Relaxed structures from a DFT study of interstitial H near the interface of orthorhombic Hf0.5Zr0.5O2(100) on amorphous SiO2

They can include metastable forms and reference structures, such as a clean host or a free molecule. Learned potentials proposed many of the starting structures, and made any amorphous part.

A periodic cell (HHf50O348Si74Zr50, charge +1), relaxed in HSE06:
523
Lattice="11.3553 11.343 0 -11.2586 11.343 0 0 0 25.8547" pbc="T T T"
O -1.583 7.968 0.043
O 0.722 12.515 0.011
O -1.555 19.325 0.025
O 2.938 5.974 0.123
O 5.052 7.557 0.14
O -0.02 10.216 0.137
O -0.056 21.598 0.058
O -6.335 7.642 0.24
O -4.02 8.842 0.24
O 7.324 8.845 0.218
O -4.482 12.393 0.19
O 6.793 12.383 0.199
O 2.933 17.348 0.169
O 0.404 6.787 0.29
O -1.903 13.205 0.28
O 9.36 13.244 0.296
O 0.41 18.142 0.311
O -8.858 10.916 0.38
O -6.326 15.439 0.378
O 4.905 15.454 0.443
O 2.555 10.848 0.475
Hf 3.62 9.054 0.837
Zr -2.186 4.131 0.961
Hf 1.12 4.968 0.955
Hf -7.741 9.291 1.049
Zr -8.839 13.163 0.963
Zr 2.484 13.27 0.978
Zr -2.134 15.471 0.958
Hf 1.144 16.346 0.961
Zr 0.038 19.942 1.216
Zr 4.682 5.776 1.301
Zr -0.005 8.538 1.273
Zr -4.467 10.669 1.293
Zr 6.827 10.651 1.296
Zr 4.695 17.185 1.308
Hf -3.085 7.387 1.394
Hf 10.512 11.949 1.435
Hf -5.319 14.1 1.363
Hf 5.971 14.127 1.382
Hf -3.018 18.736 1.402
Hf -0.783 11.933 1.472
O 1.914 8.491 1.847
O -2.509 10.755 1.761
O 8.784 10.769 1.763
O -7.009 12.967 1.79
O 4.284 12.955 1.842
O -0.339 15.053 1.848
O -0.386 3.746 1.859
O -4.714 6.191 1.867
O -4.649 17.541 1.867
O 1.912 19.811 1.889
H 2.744 10.942 2.22
O 2.016 3.411 2.445
O -5.999 10.108 2.411
O 5.284 10.168 2.435
O -3.567 14.676 2.44
O 7.747 14.69 2.442
O 2.068 14.783 2.449
O 0.926 1.1 2.459
O 1.003 12.427 2.521
O -2.419 5.619 2.59
O 3.169 5.599 2.622
O -1.444 7.934 2.585
O 4.203 7.901 2.573
O -2.36 16.96 2.587
O -1.365 19.289 2.571
O -7.152 7.932 2.659
O -0.303 10.226 2.741
O 3.265 16.947 2.677
O -0.235 21.585 2.696
O -4.782 12.375 2.756
O 6.556 12.411 2.756
O 0.693 6.252 2.917
O -3.844 8.721 2.933
O 7.457 8.747 2.905
O 0.751 17.509 2.928
O -8.297 10.771 3.038
O -5.978 15.438 2.964
O 5.35 15.385 3.025
O -1.502 1.65 3.104
O -1.455 12.979 3.119
O 2.962 10.82 3.159
Zr 0.261 2.859 3.623
Zr 2.442 7.364 3.594
Zr -6.67 11.868 3.624
Zr 0.3 14.22 3.629
Zr 2.474 18.689 3.623
Zr -4.248 5.128 3.666
Zr -2.083 9.692 3.741
Zr 9.262 9.72 3.726
Zr 4.768 11.951 3.698
Zr -4.197 16.478 3.657
Hf 5.636 8.629 3.943
Hf 3.423 4.103 4.011
Hf -1.007 6.315 4.029
Hf -5.668 8.612 3.969
Hf -10.052 10.896 3.989
Hf -3.311 13.172 4.034
Hf 8.035 13.187 4.028
Hf 3.486 15.445 4.044
Hf -0.953 17.662 4.025
Hf 1.115 10.929 4.112
O -0.951 4.263 4.525
O -5.469 6.558 4.473
O 5.839 6.57 4.456
O 1.245 8.811 4.508
O -3.203 11.125 4.54
O 8.102 11.132 4.532
O -7.738 13.364 4.466
O 3.578 13.365 4.502
O -0.912 15.604 4.528
O 1.303 20.154 4.504
O 0.516 1.3 5.031
O -6.239 10.362 5.035
O 5.045 10.374 5.034
O 2.755 5.846 5.094
O -1.733 8.105 5.067
O 0.508 12.676 5.088
O -3.965 14.925 5.055
O 7.355 14.915 5.07
O 2.803 17.181 5.129
O -1.693 19.458 5.051
O 1.688 3.572 5.228
O -2.831 5.838 5.226
O 3.94 8.112 5.218
O 1.735 14.91 5.236
O -2.782 17.186 5.216
O -7.357 8.099 5.263
O -0.605 10.396 5.314
O -5.061 12.657 5.346
O 6.222 12.651 5.324
O -0.543 21.738 5.272
O 6.969 8.853 5.637
O 0.183 6.545 5.723
O -4.32 8.849 5.651
O -8.824 11.115 5.713
O 2.443 11.117 5.736
O -6.565 15.639 5.695
O 4.748 15.638 5.722
O 0.236 17.896 5.713
O -2.104 13.391 5.77
O 9.235 13.391 5.758
Zr -2.193 4.104 6.312
Zr 4.573 6.372 6.265
Zr 0.073 8.625 6.294
Zr -4.457 10.911 6.297
Zr 6.862 10.898 6.299
Zr -8.946 13.163 6.286
Zr 2.353 13.172 6.315
Zr -2.155 15.446 6.309
Zr 4.622 17.713 6.293
Zr 0.123 19.992 6.273
Hf -3.191 7.445 6.6
Hf -7.66 9.701 6.618
Hf 3.639 9.704 6.617
Hf 10.422 11.994 6.618
Hf -3.144 18.793 6.586
Hf 1.368 5.154 6.657
Hf -0.922 12.013 6.668
Hf -5.407 14.247 6.665
Hf 5.907 14.249 6.679
Hf 1.408 16.5 6.665
O -4.882 6.263 7.114
O 1.922 8.586 7.131
O -4.839 17.61 7.098
O 1.968 19.934 7.132
O -0.358 4.01 7.174
O -2.643 10.868 7.199
O 8.677 10.866 7.175
O -7.127 13.119 7.19
O 4.179 13.121 7.2
O -0.318 15.349 7.177
O 0.832 1.157 7.593
O -1.419 7.974 7.647
O 5.4 10.264 7.646
O 0.873 12.5 7.622
O -1.37 19.322 7.633
O 3.147 5.693 7.672
O -5.902 10.257 7.654
O -3.638 14.805 7.717
O 7.676 14.802 7.722
O 3.193 17.028 7.693
O -2.534 5.711 7.845
O 4.271 8.01 7.842
O -0.283 10.239 7.846
O -2.492 17.061 7.835
O -0.227 21.584 7.825
O 1.988 3.423 7.936
O -7.038 8.005 7.865
O 2.034 14.763 7.94
O -4.745 12.533 7.986
O 6.569 12.529 7.971
O 0.76 6.301 8.334
O -3.79 8.593 8.316
O 7.514 8.608 8.297
O 0.805 17.641 8.336
O -1.53 1.785 8.416
O -8.236 10.848 8.367
O 3.068 10.846 8.369
O -1.49 13.134 8.431
O -6.017 15.335 8.411
O 5.295 15.329 8.418
Zr -4.364 5.245 8.921
Zr 2.505 7.454 8.879
Zr -2.09 9.755 8.902
Zr 9.224 9.759 8.884
Zr -4.321 16.588 8.909
Zr 2.55 18.798 8.884
Zr 0.182 2.905 8.953
Zr -6.516 12.004 8.966
Zr 4.793 12.007 8.967
Zr 0.233 14.252 8.966
Hf -10.084 10.844 9.148
Hf -1.092 6.437 9.186
Hf 1.219 10.845 9.16
Hf -1.051 17.784 9.179
Hf -5.603 8.729 9.292
Hf 5.702 8.729 9.282
Hf 3.427 4.056 9.352
Hf -3.336 13.295 9.363
Hf 7.985 13.293 9.353
Hf 3.475 15.403 9.359
O 1.263 20.135 9.648
O -5.601 6.636 9.682
O 5.704 6.639 9.671
O 1.216 8.789 9.652
O -0.986 4.378 9.827
O -0.939 15.725 9.829
O -3.003 11.306 9.978
O 8.305 11.303 9.964
O -7.718 13.336 9.995
O 3.584 13.334 9.997
O 0.643 1.239 10.098
O 0.68 12.583 10.117
O 2.735 5.849 10.245
O -1.698 8.175 10.232
O -6.136 10.493 10.244
O 5.17 10.492 10.238
O -1.654 19.524 10.22
O 2.781 17.194 10.254
O -2.888 5.995 10.401
O -0.591 10.398 10.374
O -3.954 15.077 10.404
O 7.356 15.073 10.408
O -2.843 17.34 10.392
O -0.541 21.744 10.358
O -7.41 8.225 10.54
O 3.896 8.225 10.53
O 1.612 3.564 10.628
O -5.061 12.823 10.633
O 6.246 12.821 10.623
O 1.656 14.91 10.626
O -4.272 8.988 10.93
O 7.031 8.986 10.919
O 0.015 6.576 11.01
O -6.589 15.679 11.041
O 4.716 15.677 11.043
O 0.057 17.923 11.007
O -2.145 2.236 11.137
O -9.039 10.869 11.111
O 2.267 10.87 11.119
O -2.1 13.582 11.146
Zr 4.455 6.432 11.439
Zr 0.131 8.687 11.449
Zr 4.504 17.775 11.447
Zr 0.18 20.033 11.443
Zr -2.263 4.302 11.497
Zr -9.083 12.914 11.515
Zr 2.222 12.915 11.522
Zr -2.216 15.646 11.494
Zr -4.564 10.99 11.685
Zr 6.739 10.988 11.677
Hf -1.273 11.779 11.675
Hf 10.032 11.776 11.663
Hf -3.07 7.585 11.836
Hf -3.023 18.93 11.825
Hf 1.231 5.285 11.854
Hf 1.274 16.633 11.856
O -4.922 6.414 12.147
O 6.383 6.417 12.14
Hf -5.357 14.415 12.113
Hf 5.955 14.415 12.11
O 1.824 8.263 12.281
Hf -7.955 9.532 12.31
Hf 3.35 9.528 12.319
O 1.871 19.609 12.275
O -0.444 4.011 12.517
O -0.398 15.354 12.526
O 0.27 1.504 12.591
O 8.452 11.148 12.585
O -2.853 11.152 12.598
O 0.318 12.849 12.608
O 3.008 5.836 12.824
O 3.052 17.182 12.826
O -1.412 8.21 12.881
O -0.344 10.354 12.949
O -1.367 19.555 12.872
O -0.296 21.697 12.936
O -2.528 5.833 12.987
O -7.797 12.344 12.962
O 3.511 12.35 12.967
O -2.482 17.18 12.978
O -6.137 10.416 13.076
O 5.169 10.419 13.075
O -5.184 12.636 13.133
O 6.126 12.636 13.126
O -6.689 7.772 13.171
O 4.617 7.776 13.164
O -3.812 15.19 13.219
O 7.499 15.187 13.223
O 1.883 3.288 13.278
O 1.938 14.638 13.272
Si 0.271 2.883 13.412
Si 0.326 14.232 13.422
O -4.017 8.322 13.519
O 7.288 8.328 13.508
Si -5.198 7.274 13.563
Si 6.108 7.279 13.555
O -6.741 14.775 13.562
O 4.574 14.78 13.563
O 0.806 5.867 13.77
Si -6.473 11.868 13.779
Si 4.837 11.872 13.778
O 0.852 17.214 13.773
Si -0.967 9.299 14.026
Si -0.921 20.645 14.015
Si -3.495 5.187 14.143
Si -3.448 16.534 14.135
O -8.596 9.879 14.17
O 2.711 9.877 14.18
Si 2.282 6.139 14.319
Si 2.328 17.485 14.32
Si 3.158 3.519 14.386
Si 3.211 14.868 14.383
O -4.819 6.058 14.605
O -4.768 17.408 14.599
O 0.315 8.739 14.814
O 0.361 20.086 14.804
O -0.302 2.664 14.854
O -0.212 14.014 14.879
O -2.092 9.606 15.143
O 9.21 9.612 15.13
O 2.894 4.901 15.167
O 2.541 7.456 15.188
Si 1.881 8.941 15.184
O 2.944 16.248 15.168
O 2.586 18.803 15.187
Si 1.928 20.288 15.174
O -6.507 12.016 15.403
O 4.807 12.025 15.402
O -2.621 5.007 15.483
O -8.398 13.704 15.479
O 2.912 13.709 15.475
O -2.566 16.346 15.468
O -10.913 11.628 15.977
O 0.425 11.636 16.024
Si -0.269 1.754 16.189
Si -0.192 13.106 16.215
Si -7.16 13.171 16.367
Si 4.148 13.177 16.366
O -1.724 18.701 16.432
O -1.775 7.356 16.46
O -6.199 14.483 16.527
O 5.105 14.492 16.534
Si -2.077 8.944 16.638
O -1.744 12.914 16.611
O 9.54 12.904 16.607
Si -2.03 20.287 16.622
Si -1.902 5.772 16.73
O 1.797 9.543 16.703
Si -1.845 17.118 16.708
O 1.843 20.901 16.688
O -0.458 16.351 17.043
O -0.512 5.006 17.053
Si 0.604 21.835 17.146
Si 0.569 10.484 17.178
O 0.528 2.624 17.29
O 0.59 13.977 17.327
O -3.767 14.395 17.326
O 7.535 14.403 17.335
O -3.503 9.138 17.432
O 7.808 9.137 17.427
O -0.839 9.679 17.404
O -0.792 21.017 17.389
Si -5.225 14.914 17.742
Si 6.076 14.918 17.753
O -7.582 12.733 17.874
O 3.718 12.733 17.869
Si -2.559 13.503 17.87
Si 8.738 13.5 17.871
Si -0.229 3.797 18.107
O -2.686 5.566 18.109
Si -0.184 15.159 18.119
O -5.171 16.494 18.118
O 6.133 16.493 18.145
O -2.634 16.923 18.084
O -10.434 11.321 18.502
O 0.897 11.28 18.554
O -1.574 3.087 18.699
O -3.159 12.275 18.713
O 8.125 12.281 18.717
O -1.531 14.446 18.703
Si -4.216 8.901 18.898
Si 7.09 8.904 18.889
Si -3.982 5.797 19.005
O -5.71 14.094 19.044
O 5.586 14.09 19.049
Si -3.932 17.142 18.977
O -5.828 9.054 19.19
O 5.476 9.062 19.164
O 0.675 4.295 19.32
O -3.998 7.366 19.301
O 7.303 7.366 19.292
Si -7.006 13.181 19.341
Si 4.286 13.182 19.338
O 0.697 15.677 19.34
O 1.3 6.856 19.677
O 1.335 18.233 19.691
O -3.49 9.932 19.906
O 7.802 9.939 19.907
Si 0.328 10.885 20.016
Si -2.79 11.377 19.997
Si 8.509 11.383 19.998
Si 0.377 22.276 19.973
O 0.539 9.303 20.089
O -1.217 11.222 20.113
O 10.082 11.219 20.086
O -6.543 11.872 20.141
O 4.745 11.871 20.138
O 0.625 20.703 20.064
O -3.862 5.038 20.418
Si 1.162 5.395 20.36
O -8.207 8.705 20.409
O 3.093 8.696 20.383
O -7.962 13.984 20.391
O 3.323 13.986 20.381
O -3.796 16.355 20.373
Si 1.213 16.771 20.373
Si 1.568 8.185 20.563
Si -6.605 8.781 20.609
Si 4.697 8.78 20.58
Si 1.612 19.565 20.568
O 2.616 5.056 20.943
O 2.682 16.422 20.909
O -10.267 11.758 21.147
O 1.042 11.654 21.228
O -6.18 15.683 21.232
O 5.118 15.659 21.25
O 5.216 7.429 21.31
O -3.261 12.167 21.299
O 8.071 12.184 21.307
Si 3.568 3.875 21.439
O -6.104 7.434 21.361
Si 3.598 15.221 21.426
O 0.16 5.498 21.636
O -6.243 9.927 21.7
O 5.05 9.917 21.683
Si -6.568 11.495 21.719
Si 4.743 11.491 21.713
Si -4.655 15.915 21.661
Si 6.628 15.93 21.7
O 0.247 16.862 21.674
O 1.129 7.878 22.099
O 1.13 19.281 22.094
O -4.019 14.559 22.233
O 7.282 14.572 22.258
O -7.994 11.752 22.376
O 3.336 11.768 22.401
Si -4.01 12.969 22.439
Si 7.304 12.979 22.443
O 5.817 12.364 22.542
Si 1.762 11.924 22.628
Si -9.566 11.973 22.568
O -5.506 12.377 22.557
O -4.796 5.748 22.832
Si 0.473 6.57 22.813
Si 5.523 6.976 22.832
O -4.686 17.09 22.777
Si 0.517 17.967 22.833
Si -5.825 7.001 22.896
O 3.37 3.626 23.034
O 3.358 14.98 23.017
O 1.384 2.104 23.167
O 1.417 13.397 23.209
O 4.155 6.582 23.585
O -0.861 6.761 23.695
O 6.232 8.178 23.684
O -10.073 10.901 23.686
O 4.164 17.997 23.671
O -0.839 18.115 23.692
O 1.646 6.091 23.81
O -5.121 8.2 23.753
O 1.339 10.855 23.785
O -3.162 12.727 23.8
O 8.129 12.736 23.818
O 1.68 17.563 23.862
Si 2.499 2.821 24.14
Si 2.526 14.169 24.143
Si 2.882 6.81 24.57
Si 2.898 18.279 24.668
O 2.735 8.362 25.022
O -7.966 13.053 24.983
O 3.354 13.093 25.009
Si 5.98 8.624 25.19
O 2.75 19.808 25.165
Si -1.078 6.441 25.282
Si -5.408 8.667 25.253
Si -10.164 11.09 25.269
Si -3.291 13.225 25.302
Si 7.971 13.237 25.316
Si -1.051 17.794 25.279
Si 1.233 11.048 25.367
O 1.876 3.564 25.504
O 1.901 14.929 25.494
O -0.601 4.804 25.552
O 5.249 10.015 25.601
O -6.076 10.091 25.647
O -0.564 16.154 25.551
O -3.776 14.727 25.663
O 7.473 14.735 25.68
O 0.589 1.211 25.792
O -2.642 5.895 25.821
O -2.602 17.243 25.827
